Relaxed structures from a DFT study of an O vacancy holding one H in amorphous In-Ga oxide (In:Ga = 3:1)

They can include metastable forms and reference structures, such as a clean host or a free molecule. Learned potentials proposed many of the starting structures, and made any amorphous part.

A periodic cell (Ga18HIn54O107, charge +1), relaxed in HSE06:
180
Lattice="13.3577 0 0 0 13.3577 0 0 0 13.3577" pbc="T T T"
In 8.321 6.742 0.032
O 2.004 0.015 0.145
O 8.752 2.206 0.06
Ga 11.816 10.509 0.135
H 8.55 12.981 0.142
In 13.272 4.644 0.221
In 0.895 8.773 0.227
O 11.936 8.613 0.443
Ga 10.07 13.14 0.436
O 11.615 5.949 0.55
O 8.259 8.735 0.502
O 0.232 10.736 0.577
O 6.425 6.069 0.727
O 2.878 10.075 0.715
O 11.681 3.088 0.862
O 3.606 2.445 1.039
O 10.518 11.404 1.009
In 10.102 4.457 1.119
Ga 4.423 9.131 1.277
In 1.56 1.84 1.407
O 6.528 3.083 1.541
In 1.786 11.762 1.545
In 6.486 11.895 1.569
O 1.36 4.417 1.69
O 4.653 12.908 1.684
O 1.276 7.655 1.838
In 2.7 6.06 1.874
In 8.158 1.896 2.038
O 9.405 6.276 2.018
O 10.237 0.503 2.171
In 11.448 7.2 2.249
O 4.206 7.557 2.163
Ga 8.415 9.075 2.243
O 5.525 10.185 2.232
Ga 4.872 3.086 2.288
O 7.508 0.055 2.537
O 2.189 0.241 2.846
In 11.407 2.136 2.765
O 9.484 3.313 2.83
O 4.357 4.789 2.789
In 5.876 6.403 2.82
O 8.063 10.798 2.753
O 0.141 2.182 3.01
In 9.802 11.959 3.044
O 9.915 8.528 3.21
O 1.087 10.731 3.337
O 12.097 5.374 3.379
O 7.186 8.137 3.365
In 4.218 0.179 3.623
In 0.534 4.263 3.642
In 1.163 8.606 3.59
O 11.326 10.887 3.818
O 4.968 2.095 3.864
O 1.88 5.912 3.946
O 12.53 8.036 3.968
In 8.791 6.847 4.111
O 7.315 5.413 4.171
In 6.347 10.121 4.153
Ga 7.308 0.042 4.387
Ga 13.024 11.321 4.368
O 5.789 12.355 4.483
O 12.921 13.115 4.488
In 1.283 0.975 4.609
O 7.582 1.878 4.589
O 2.056 3.105 4.739
O 10.833 2.113 4.768
In 3.433 4.843 4.774
O 4.813 6.565 4.919
O 4.428 9.906 4.917
O 8.823 12.518 4.879
In 9.112 3.318 5.047
In 10.993 9.202 5.014
In 12.31 6.284 5.282
O 2.006 8.524 5.363
O 10.405 7.164 5.546
O 3.138 13.31 5.533
Ga 6.097 2.589 5.56
O 7.572 10.115 5.832
In 11.745 0.716 5.948
O 13.078 4.458 5.943
In 3.949 8.127 5.914
O 12.832 10.277 5.931
O 4.9 3.971 5.962
In 6.335 5.652 6.138
In 3.965 11.401 6.16
O 10.161 4.623 6.326
Ga 8.917 11.445 6.393
O 0.4 1.414 6.461
O 7.458 3.779 6.502
O 7.806 7.133 6.486
O 5.764 1.2 6.724
O 10.132 10.067 6.69
In 1.365 3.271 6.765
O 10.581 12.652 6.908
O 2.451 5.124 7.008
O 13.305 7.243 7.05
In 0.992 9.278 6.998
Ga 7.226 8.828 7.103
O 5.394 8.814 7.313
In 9.475 6.264 7.428
O 2.318 10.848 7.353
In 3.802 0.782 7.465
In 11.699 3.817 7.469
O 11.215 1.838 7.695
Ga 1.57 6.524 7.731
O 5.03 12.296 7.667
O 2.733 7.94 7.79
In 11.662 11.036 7.823
O 3.017 2.587 7.855
O 5.202 6.1 7.942
O 8.021 12.148 7.918
Ga 6.733 0.208 8.025
In 4.202 4.3 8.047
O 13.276 12.461 8.067
O 8.145 1.468 8.248
O 0.153 3.161 8.514
In 9.784 0.317 8.612
In 7.656 3.426 8.734
O 10.3 7.622 8.709
O 7.93 9.076 8.748
Ga 1.527 11.834 8.682
In 13.036 1.079 8.777
O 13.05 9.609 8.753
In 4.534 7.961 9.006
O 5.624 3.265 9.056
O 8.879 5.046 9.14
O 11.761 5.215 9.094
In 12.311 7.414 9.064
O 2.791 13.14 9.107
O 10.157 11.444 9.441
O 0.909 6.451 9.472
Ga 8.387 10.715 9.534
O 5.886 0.339 9.729
In 4.75 11.798 9.686
O 11.423 0.331 9.846
O 4.166 9.833 9.967
In 0.328 4.442 10.077
In 8.973 7.891 10.305
O 6.742 11.181 10.33
O 1.219 11.366 10.459
O 0.432 1.258 10.727
O 4.063 6.976 10.737
Ga 13.353 9.945 10.686
In 5.429 2.191 10.792
In 10.345 4.774 10.751
O 7.586 2.812 10.933
O 2.193 4.573 10.901
O 8.984 0.071 10.986
O 10.485 2.717 11.003
O 12.417 8.315 10.951
Ga 10.954 12.384 10.997
In 2.031 0.065 11.23
O 8.829 9.762 11.157
In 2.098 6.669 11.37
O 3.491 1.718 11.606
Ga 9.028 1.837 11.611
O 10.266 6.731 11.597
O 7.238 7.383 11.582
In 7.062 12.842 11.557
O 12.399 4.263 11.661
O 1.655 8.92 11.652
O 11.944 10.931 11.661
O 3.817 12.164 11.675
In 3.425 10.063 11.886
In 12.31 2.064 12.056
O 5.225 4.095 12.082
In 7.043 9.515 12.231
In 5.2 6.457 12.407
Ga 11.911 7.245 12.427
O 6.06 1.024 12.52
In 3.096 3.65 12.52
O 11.315 0.223 12.553
O 0.409 6.621 12.649
O 8.831 4.815 12.836
O 5.014 8.834 12.857
O 0.891 2.747 13.036
In 7.07 3.634 12.956
O 6.693 11.403 13.003
O 3.239 5.817 13.174
In 4.182 0.479 13.269

A periodic cell (Ga18HIn54O107, charge +1), relaxed in r2SCAN:
180
Lattice="13.3577 0 0 0 13.3577 0 0 0 13.3577" pbc="T T T"
O 8.739 2.258 0.1
Ga 11.765 10.473 0.067
O 2.158 13.343 0.062
In 0.984 8.733 0.171
O 0.228 10.658 0.22
In 13.277 4.717 0.296
O 8.356 8.794 0.421
O 11.591 6.004 0.55
O 11.809 8.638 0.475
O 6.529 6.049 0.613
Ga 11.551 0.129 0.669
O 2.825 10.009 0.651
O 10.709 11.765 0.795
O 3.567 2.461 1.071
O 11.753 3.245 1.053
In 10.096 4.498 1.151
Ga 4.4 9.153 1.223
In 1.35 1.658 1.428
O 13.208 0.048 1.49
In 1.383 11.902 1.459
O 6.552 3.095 1.588
In 6.53 11.921 1.576
O 4.881 13.131 1.716
O 1.359 4.535 1.755
O 1.178 7.617 1.831
In 2.718 6.109 1.907
O 9.345 6.308 1.965
O 10.422 0.68 2.141
In 8.242 1.931 2.076
O 4.261 7.56 2.108
Ga 8.421 9.046 2.187
O 5.5 10.221 2.168
Ga 4.861 3.073 2.285
In 11.46 7.228 2.256
O 7.785 13.352 2.48
O 8.092 10.772 2.69
O 4.393 4.808 2.777
In 5.928 6.37 2.766
In 9.766 12.119 2.814
O 2.252 0.275 2.886
O 9.499 3.393 2.909
In 11.469 2.293 2.959
O 0.183 2.321 3.209
O 9.908 8.517 3.181
O 0.919 10.725 3.199
O 7.181 8.11 3.303
O 12.065 5.391 3.421
In 4.225 0.194 3.637
In 1.121 8.63 3.563
In 0.585 4.356 3.715
O 11.23 10.964 3.71
O 4.954 2.139 3.905
O 1.937 6.016 4.022
O 12.505 8.054 3.992
In 8.797 6.848 4.11
In 6.337 10.122 4.086
O 7.369 5.354 4.192
Ga 7.359 0.053 4.334
Ga 12.928 11.38 4.278
O 5.85 12.368 4.401
O 7.579 1.887 4.539
In 1.316 1.025 4.636
O 12.956 13.148 4.568
O 2.125 3.161 4.838
In 3.478 4.851 4.791
O 8.861 12.524 4.812
O 10.825 2.222 4.949
O 4.872 6.58 4.893
In 10.951 9.253 4.932
O 4.42 9.928 4.858
In 9.067 3.416 5.067
In 12.239 6.288 5.333
O 2.026 8.698 5.313
Ga 6.076 2.583 5.52
O 10.363 7.216 5.567
O 3.131 13.312 5.554
O 7.575 10.067 5.753
In 3.934 8.128 5.856
O 12.787 10.315 5.873
In 11.797 0.752 5.996
O 4.928 3.984 6.01
O 13.085 4.489 6.02
In 3.893 11.371 6.147
In 6.353 5.636 6.152
Ga 8.893 11.42 6.27
O 10.194 4.685 6.378
O 0.443 1.422 6.546
O 7.482 3.747 6.531
O 7.806 7.126 6.486
O 10.081 10.048 6.638
O 5.727 1.218 6.705
In 1.373 3.301 6.841
O 10.579 12.647 6.822
O 2.485 5.144 7.036
O 13.304 7.269 7.047
Ga 7.197 8.809 7.046
In 0.957 9.287 6.97
O 5.371 8.867 7.267
O 2.249 10.881 7.367
In 3.748 0.808 7.456
In 11.683 3.816 7.535
In 9.472 6.301 7.489
O 4.98 12.307 7.632
Ga 1.566 6.527 7.731
O 2.724 7.951 7.741
In 11.653 10.998 7.708
O 7.88 12.087 7.782
O 11.233 1.786 7.853
O 5.229 6.135 7.945
Ga 6.658 0.199 7.973
O 3.017 2.614 7.967
In 4.214 4.334 8.1
O 13.174 12.478 8.144
O 8.13 1.381 8.27
In 9.793 0.254 8.506
O 0.124 3.171 8.579
O 10.349 7.728 8.678
O 7.887 9.066 8.719
O 13.029 9.639 8.744
Ga 1.452 11.841 8.707
In 7.707 3.374 8.755
In 13.024 1.077 8.886
In 4.542 7.965 8.976
O 5.668 3.285 9.056
In 12.342 7.415 9.09
O 2.727 13.151 9.107
O 8.924 4.997 9.166
O 11.737 5.231 9.19
O 9.983 11.451 9.157
Ga 8.153 10.793 9.274
O 0.902 6.445 9.471
In 4.636 11.781 9.623
O 5.854 0.336 9.703
O 4.078 9.807 9.905
O 11.249 0.13 10.07
In 0.266 4.433 10.178
In 9.138 8.135 10.308
O 6.626 11.118 10.305
H 11.003 0.975 10.51
O 1.2 11.374 10.498
O 4.11 6.919 10.698
Ga 13.308 9.995 10.693
O 0.384 1.259 10.805
In 5.404 2.241 10.796
In 10.29 4.707 10.849
O 7.624 2.73 10.938
O 2.166 4.569 10.928
O 10.487 2.511 10.972
O 12.354 8.387 10.968
Ga 10.242 11.756 10.983
O 8.964 10.149 11.078
In 2.063 0.09 11.245
In 2.115 6.676 11.331
O 8.963 13.217 11.319
O 7.413 7.606 11.467
In 6.885 12.847 11.5
O 3.483 1.757 11.586
O 10.24 6.816 11.621
O 1.678 8.859 11.551
O 11.769 10.944 11.596
O 3.908 12.151 11.625
Ga 9.009 1.735 11.723
O 12.299 4.208 11.76
In 3.4 10.075 11.859
O 5.217 4.113 12.102
In 7.07 9.597 12.194
In 12.338 2.037 12.319
In 5.155 6.454 12.432
O 6.067 1.087 12.521
Ga 11.89 7.289 12.453
In 3.026 3.646 12.602
O 0.376 6.64 12.606
O 8.913 4.797 12.731
O 5.059 8.848 12.814
In 7.071 3.664 12.982
O 6.919 11.471 13.023
O 0.953 2.832 13.104
O 3.211 5.868 13.179
In 8.438 6.791 13.243
In 4.195 0.586 13.329

A periodic cell (Ga18HIn54O107, charge +1), relaxed in HSE06:
180
Lattice="13.3577 0 0 0 13.3577 0 0 0 13.3577" pbc="T T T"
In 4.209 0.629 0.015
O 8.722 2.312 0.142
In 1.031 8.694 0.105
Ga 11.757 10.444 0.057
O 0.228 10.585 0.117
O 2.212 13.3 0.056
In 13.251 4.695 0.288
O 8.364 8.792 0.444
O 11.748 8.625 0.472
O 11.586 6 0.564
O 6.538 6.055 0.599
Ga 11.606 0.097 0.693
O 2.854 10.078 0.67
O 10.739 11.751 0.794
O 3.574 2.469 1.086
O 11.73 3.269 1.088
In 10.083 4.499 1.169
Ga 4.411 9.186 1.234
In 1.33 1.56 1.426
In 1.435 11.786 1.366
O 13.274 13.28 1.48
O 6.528 3.129 1.588
In 6.55 11.937 1.57
O 1.345 4.59 1.719
O 4.925 13.161 1.729
O 1.234 7.668 1.809
In 2.718 6.13 1.905
O 9.351 6.301 1.987
In 8.188 1.979 2.101
O 4.273 7.573 2.084
O 10.5 0.649 2.158
Ga 8.412 9.067 2.206
O 5.5 10.257 2.19
Ga 4.847 3.103 2.303
In 11.435 7.215 2.258
O 7.817 0.023 2.456
O 8.101 10.801 2.669
O 4.379 4.833 2.791
In 5.91 6.401 2.775
In 9.785 12.123 2.801
O 2.291 0.312 2.907
O 9.478 3.39 2.942
In 11.456 2.305 2.961
O 0.177 2.313 3.179
O 9.894 8.513 3.19
O 0.911 10.707 3.151
O 7.17 8.142 3.306
O 12.09 5.381 3.445
In 4.244 0.211 3.642
In 1.105 8.632 3.552
In 0.599 4.353 3.659
O 11.235 10.957 3.687
O 4.97 2.148 3.905
O 1.922 6.019 4.003
O 12.498 8.039 3.974
In 8.781 6.861 4.112
In 6.307 10.153 4.098
O 7.31 5.428 4.169
Ga 12.934 11.388 4.225
Ga 7.381 0.052 4.304
O 5.869 12.387 4.374
In 1.325 1.047 4.619
O 7.584 1.877 4.553
O 12.993 13.136 4.589
O 2.092 3.206 4.831
In 3.456 4.88 4.801
O 8.861 12.507 4.791
O 10.84 2.202 4.946
O 4.829 6.601 4.913
In 10.958 9.252 4.909
O 4.411 9.958 4.907
In 9.096 3.361 5.117
In 12.244 6.284 5.333
O 2.006 8.704 5.304
Ga 6.076 2.583 5.526
O 10.366 7.199 5.552
O 3.135 13.324 5.558
O 7.547 10.047 5.745
O 12.778 10.32 5.833
In 3.914 8.152 5.87
In 11.846 0.767 5.996
O 4.926 3.994 5.983
O 13.074 4.53 6.102
In 6.337 5.649 6.131
In 3.806 11.389 6.156
Ga 8.841 11.407 6.24
O 10.186 4.657 6.414
O 0.461 1.447 6.512
O 7.476 3.747 6.51
O 7.816 7.103 6.503
O 10.072 10.079 6.588
O 5.714 1.23 6.724
In 1.363 3.313 6.844
O 10.584 12.69 6.792
In 0.911 9.28 6.946
Ga 7.196 8.786 7.044
O 2.485 5.14 7.051
O 13.308 7.289 7.072
O 5.383 8.8 7.273
O 2.182 10.87 7.367
In 3.737 0.8 7.468
In 9.474 6.284 7.494
In 11.695 3.833 7.574
In 11.626 11.043 7.633
O 4.929 12.303 7.621
Ga 1.567 6.527 7.739
O 2.727 7.945 7.737
O 7.85 12.102 7.739
O 11.253 1.805 7.843
O 3.024 2.613 7.931
O 5.249 6.091 7.939
Ga 6.654 0.223 7.982
In 4.236 4.305 8.065
O 13.141 12.507 8.164
O 8.129 1.397 8.293
In 9.8 0.287 8.455
O 0.136 3.148 8.611
O 10.367 7.686 8.693
O 7.932 9.084 8.688
O 12.902 9.677 8.695
Ga 1.413 11.842 8.712
In 7.694 3.385 8.775
In 12.996 1.082 8.935
In 4.547 7.908 8.975
O 5.668 3.283 9.079
In 12.359 7.414 9.123
O 9.943 11.519 9.148
O 2.69 13.139 9.103
O 8.945 4.967 9.167
O 11.755 5.224 9.226
Ga 8.145 10.812 9.24
O 0.911 6.422 9.477
In 4.649 11.741 9.592
O 5.838 0.339 9.695
O 4.162 9.759 9.89
O 11.18 0.208 10.075
In 0.264 4.432 10.189
In 9.161 8.158 10.298
O 6.64 11.145 10.276
H 10.923 1.064 10.494
O 1.147 11.296 10.471
Ga 13.081 10.141 10.596
O 4.184 6.814 10.678
O 0.393 1.179 10.832
In 5.41 2.247 10.82
In 10.305 4.708 10.862
O 10.455 2.526 11.014
O 7.608 2.748 10.973
O 2.139 4.525 10.98
O 12.46 8.432 10.986
Ga 10.159 11.82 10.983
O 8.958 10.166 11.06
In 2.114 0.077 11.241
In 2.172 6.605 11.342
O 8.924 13.239 11.407
O 7.486 7.635 11.469
In 6.853 12.836 11.493
O 3.495 1.752 11.61
O 10.304 6.822 11.577
O 11.675 10.994 11.588
O 3.891 12.101 11.556
O 1.974 8.664 11.66
Ga 8.982 1.758 11.771
O 12.315 4.149 11.766
In 3.502 10.028 11.85
O 5.22 4.091 12.13
In 7.109 9.594 12.215
In 12.353 1.991 12.33
In 5.145 6.403 12.447
O 6.056 1.061 12.515
Ga 11.909 7.29 12.462
In 3.007 3.62 12.645
O 0.356 6.611 12.585
O 8.924 4.834 12.744
O 5.106 8.859 12.842
In 7.076 3.713 12.998
O 6.877 11.46 13.015
O 0.947 2.784 13.155
O 3.23 5.819 13.197
In 8.443 6.807 13.252

A periodic cell (Ga18HIn54O107, charge +1), relaxed in r2SCAN:
180
Lattice="13.3577 0 0 0 13.3577 0 0 0 13.3577" pbc="T T T"
O 2.176 13.33 0.04
O 8.802 2.245 0.074
Ga 11.712 10.433 0.089
In 13.296 4.64 0.158
In 0.984 8.721 0.157
O 0.169 10.608 0.324
H 11.428 2.547 0.513
O 11.725 8.595 0.479
O 8.3 8.776 0.452
O 11.603 5.931 0.561
O 2.797 10.029 0.649
Ga 11.554 0.116 0.653
O 6.47 6.049 0.686
O 10.694 11.775 0.793
O 3.608 2.457 1.074
O 11.698 3.233 1.151
Ga 4.374 9.173 1.229
In 10.041 4.582 1.25
O 13.209 0.068 1.427
In 1.342 1.668 1.37
In 1.386 11.907 1.44
O 6.578 3.073 1.597
In 6.535 11.923 1.579
O 1.275 4.582 1.733
O 4.877 13.118 1.726
O 1.124 7.626 1.829
In 2.683 6.115 1.883
In 8.267 1.912 2.041
O 9.333 6.384 2.013
O 10.441 0.69 2.125
O 4.192 7.6 2.144
Ga 8.395 9.041 2.214
O 5.506 10.218 2.166
Ga 4.881 3.067 2.295
In 11.452 7.242 2.259
O 7.81 13.349 2.499
O 8.08 10.774 2.709
O 4.395 4.806 2.762
In 5.878 6.408 2.772
In 9.745 12.12 2.825
O 2.226 0.301 2.865
O 9.521 3.367 2.908
In 11.438 2.219 3.118
O 0.14 2.34 3.188
O 9.883 8.552 3.226
O 0.929 10.805 3.236
O 7.149 8.103 3.334
O 12.009 5.408 3.422
In 1.092 8.706 3.527
In 4.207 0.197 3.639
In 0.553 4.38 3.693
O 11.229 10.986 3.7
O 4.942 2.139 3.919
O 1.949 5.994 4.005
O 12.493 8.089 3.987
In 6.321 10.163 4.101
In 8.772 6.913 4.193
O 7.486 5.288 4.267
Ga 12.909 11.428 4.296
Ga 7.372 0.079 4.359
O 5.861 12.391 4.39
O 7.568 1.919 4.542
O 12.862 13.216 4.538
In 1.287 1.035 4.615
O 2.104 3.148 4.799
In 3.483 4.824 4.761
O 4.382 9.941 4.82
O 4.895 6.566 4.87
O 8.882 12.561 4.854
O 10.735 2.246 5.048
In 10.938 9.301 4.96
In 8.985 3.525 5.052
In 12.24 6.327 5.325
O 1.984 8.678 5.286
Ga 6.071 2.575 5.546
O 3.118 13.306 5.543
O 10.383 7.266 5.606
O 7.579 10.114 5.75
In 3.903 8.12 5.797
O 12.765 10.357 5.88
In 11.719 0.738 6.039
O 4.918 3.981 6.005
O 13.079 4.503 5.967
In 6.352 5.636 6.171
In 3.875 11.353 6.156
O 10.171 4.715 6.396
O 7.795 7.168 6.428
Ga 8.882 11.496 6.361
O 0.419 1.427 6.532
O 7.453 3.754 6.59
O 5.783 1.192 6.726
O 10.078 10.108 6.671
In 1.382 3.318 6.796
O 2.481 5.151 7.027
Ga 7.165 8.853 7.02
In 0.923 9.283 6.952
O 10.517 12.714 6.987
O 13.283 7.272 7.052
O 5.331 8.865 7.206
In 3.789 0.789 7.45
O 2.243 10.843 7.365
In 11.693 3.85 7.512
In 9.458 6.349 7.471
O 4.969 12.293 7.622
Ga 1.547 6.526 7.733
O 2.709 7.944 7.704
In 11.624 11.03 7.782
O 11.306 1.826 7.879
O 3.018 2.592 7.912
O 5.229 6.129 7.944
O 7.864 12.048 7.87
Ga 6.739 0.206 8.016
In 4.194 4.33 8.101
O 13.217 12.45 8.097
O 8.172 1.425 8.345
O 0.158 3.23 8.529
In 9.9 0.437 8.733
In 13.17 1.085 8.744
O 10.314 7.731 8.708
O 7.819 9.029 8.703
Ga 1.474 11.804 8.716
In 7.69 3.434 8.778
O 13.016 9.632 8.758
In 4.522 7.973 8.934
O 5.644 3.276 9.05
In 12.309 7.421 9.111
O 2.73 13.139 9.091
O 8.832 5.133 9.195
O 11.727 5.234 9.196
O 10.005 11.465 9.295
Ga 8.227 10.71 9.399
O 0.88 6.45 9.469
In 4.694 11.765 9.615
O 5.883 0.33 9.714
O 4.066 9.809 9.88
O 11.453 0.193 10.164
In 0.269 4.414 10.184
In 8.956 7.926 10.28
O 6.639 11.112 10.344
O 1.2 11.364 10.509
O 0.53 1.317 10.665
O 10.306 2.602 10.737
O 4.093 6.945 10.667
Ga 13.319 9.966 10.701
In 5.415 2.229 10.793
In 10.275 4.729 10.823
O 2.185 4.57 10.894
Ga 10.57 12.088 10.943
O 7.555 2.805 10.967
O 12.35 8.376 10.997
O 8.838 9.854 11.062
In 2.131 0.088 11.219
In 2.119 6.669 11.312
O 9.008 13.287 11.26
O 7.239 7.428 11.547
O 1.663 8.862 11.549
In 6.935 12.829 11.518
O 3.52 1.749 11.589
O 10.208 6.757 11.626
O 11.796 10.932 11.636
O 3.932 12.141 11.61
In 12.104 1.675 11.74
Ga 8.959 1.791 11.665
O 12.26 4.015 11.714
In 3.398 10.079 11.84
O 5.207 4.133 12.108
In 7.049 9.569 12.2
In 5.199 6.469 12.374
O 6.102 1.072 12.532
O 0.339 6.586 12.549
Ga 11.851 7.259 12.455
In 3.051 3.66 12.592
O 8.878 4.798 12.832
O 5.034 8.886 12.817
In 7.051 3.674 13.003
O 7.005 11.467 13.049
O 1.063 2.859 13.069
O 3.217 5.91 13.16
In 4.218 0.598 13.34
In 8.368 6.78 13.307

A periodic cell (Ga18HIn54O107, charge +1), relaxed in HSE06:
180
Lattice="13.3577 0 0 0 13.3577 0 0 0 13.3577" pbc="T T T"
O 8.784 2.205 0.035
O 2.202 13.344 0.018
In 4.18 0.717 0.067
In 13.232 4.519 0.129
Ga 11.714 10.419 0.101
In 1.063 8.958 0.233
O 0.155 10.765 0.263
H 11.38 2.529 0.508
O 11.884 8.573 0.457
O 8.36 8.804 0.475
O 11.656 5.924 0.592
Ga 11.555 0.101 0.667
O 6.468 6.211 0.67
O 2.829 10.215 0.689
O 10.694 11.753 0.809
O 3.667 2.533 1.102
O 11.676 3.192 1.152
Ga 4.362 9.277 1.231
In 10.076 4.6 1.29
In 1.281 1.664 1.372
O 13.213 0.072 1.468
In 1.425 11.956 1.455
O 6.641 3.113 1.589
In 6.515 11.932 1.611
O 1.184 4.66 1.722
O 4.835 13.092 1.723
O 1.095 7.7 1.785
In 2.611 6.149 1.852
In 8.321 1.926 2.016
O 9.373 6.399 1.995
O 4.074 7.691 2.105
O 10.455 0.666 2.159
Ga 8.388 9.042 2.246
O 5.535 10.203 2.236
Ga 4.955 3.139 2.307
In 11.512 7.25 2.25
O 7.805 0.023 2.453
O 4.449 4.884 2.742
In 5.763 6.596 2.695
O 8.074 10.781 2.705
O 2.235 0.363 2.837
In 9.744 12.106 2.817
O 9.57 3.34 2.916
In 11.432 2.186 3.163
O 0.123 2.376 3.193
O 9.906 8.549 3.216
O 0.932 10.795 3.216
O 7.185 8.037 3.338
O 12.006 5.431 3.451
In 4.219 0.257 3.623
In 1.108 8.677 3.558
In 0.553 4.429 3.682
O 11.243 10.991 3.662
O 5.001 2.16 3.901
O 1.982 6.055 3.962
O 12.513 8.079 4
In 8.84 6.883 4.165
In 6.304 10.275 4.177
Ga 7.391 0.121 4.314
Ga 12.909 11.444 4.266
O 5.88 12.448 4.321
O 7.766 5.184 4.461
In 1.282 1.09 4.574
O 7.609 1.928 4.589
O 12.898 13.218 4.617
O 2.13 3.239 4.726
In 3.531 4.89 4.727
O 8.857 12.543 4.803
O 4.964 6.606 4.861
In 10.938 9.317 4.934
O 4.39 9.981 4.896
O 10.786 2.237 5.113
In 9.051 3.523 5.138
O 2.024 8.786 5.303
In 12.195 6.319 5.354
O 3.068 13.337 5.471
Ga 6.123 2.556 5.593
O 10.389 7.293 5.626
O 7.585 10.08 5.749
In 3.947 8.142 5.83
O 12.73 10.369 5.838
O 4.986 4.001 5.938
O 13.118 4.55 5.976
In 11.789 0.743 6.146
In 3.535 11.344 6.075
In 6.438 5.614 6.161
Ga 8.834 11.555 6.346
O 0.507 1.523 6.49
O 10.277 4.717 6.495
O 7.847 7.132 6.515
O 10.052 10.186 6.587
In 1.449 3.419 6.728
O 7.478 3.688 6.678
O 5.784 1.146 6.754
In 0.81 9.258 6.922
O 2.582 5.199 6.952
Ga 7.226 8.818 7.039
O 10.4 12.839 7.005
O 13.324 7.269 7.061
O 5.41 8.767 7.241
In 3.75 0.76 7.436
O 2.041 10.837 7.398
In 9.484 6.319 7.546
In 11.81 3.858 7.589
O 4.607 12.221 7.586
Ga 1.617 6.528 7.717
O 2.789 7.924 7.676
In 11.516 11.113 7.73
O 3.072 2.604 7.796
O 7.67 12.022 7.78
O 5.323 6.044 7.946
O 11.547 1.83 8
In 4.269 4.287 8.033
Ga 6.824 0.314 8.066
O 13.038 12.56 8.062
O 8.271 1.415 8.442
O 0.339 3.355 8.547
In 0.251 1.205 8.666
O 7.914 9.052 8.716
O 12.827 9.681 8.694
Ga 1.249 11.823 8.706
In 7.71 3.413 8.833
O 10.386 7.697 8.756
O 2.233 0.051 8.938
In 10.085 0.554 8.856
In 4.587 7.833 8.929
O 5.657 3.226 9.056
In 12.384 7.37 9.14
O 8.898 5.049 9.234
O 9.893 11.462 9.182
O 11.783 5.218 9.277
Ga 8.138 10.786 9.277
O 0.963 6.44 9.43
In 4.74 11.556 9.48
O 5.807 0.276 9.653
O 4.124 9.644 9.858
In 0.258 4.447 10.313
In 9.133 8.125 10.341
O 6.604 11.049 10.32
O 11.24 13.293 10.431
O 1.067 11.256 10.457
Ga 13.002 10.093 10.583
O 0.427 1.225 10.716
O 10.192 2.469 10.652
O 4.179 6.824 10.679
In 5.376 2.213 10.79
In 10.291 4.657 10.848
O 2.229 4.511 10.882
O 7.5 2.758 10.989
O 12.523 8.353 10.998
Ga 10.181 11.81 10.997
O 8.91 10.113 11.11
In 2.111 0.095 11.208
In 2.163 6.592 11.317
O 3.797 12.057 11.326
O 8.773 13.178 11.345
O 7.433 7.591 11.517
In 6.736 12.778 11.505
O 3.499 1.744 11.587
Ga 8.877 1.667 11.643
O 10.277 6.774 11.635
O 11.601 10.8 11.637
In 11.966 1.493 11.695
O 12.163 3.791 11.706
O 1.931 8.618 11.807
In 3.468 10.009 11.789
O 5.24 4.129 12.155
O 0.201 6.177 12.171
In 7.091 9.58 12.246
In 5.152 6.407 12.429
Ga 11.95 7.195 12.43
O 6.015 1.051 12.517
In 3.065 3.663 12.604
O 8.893 4.806 12.867
O 5.044 8.916 12.851
In 7.097 3.629 12.974
O 6.763 11.439 13.049
O 1.132 2.861 13.106
O 3.204 5.848 13.19
In 8.417 6.809 13.285
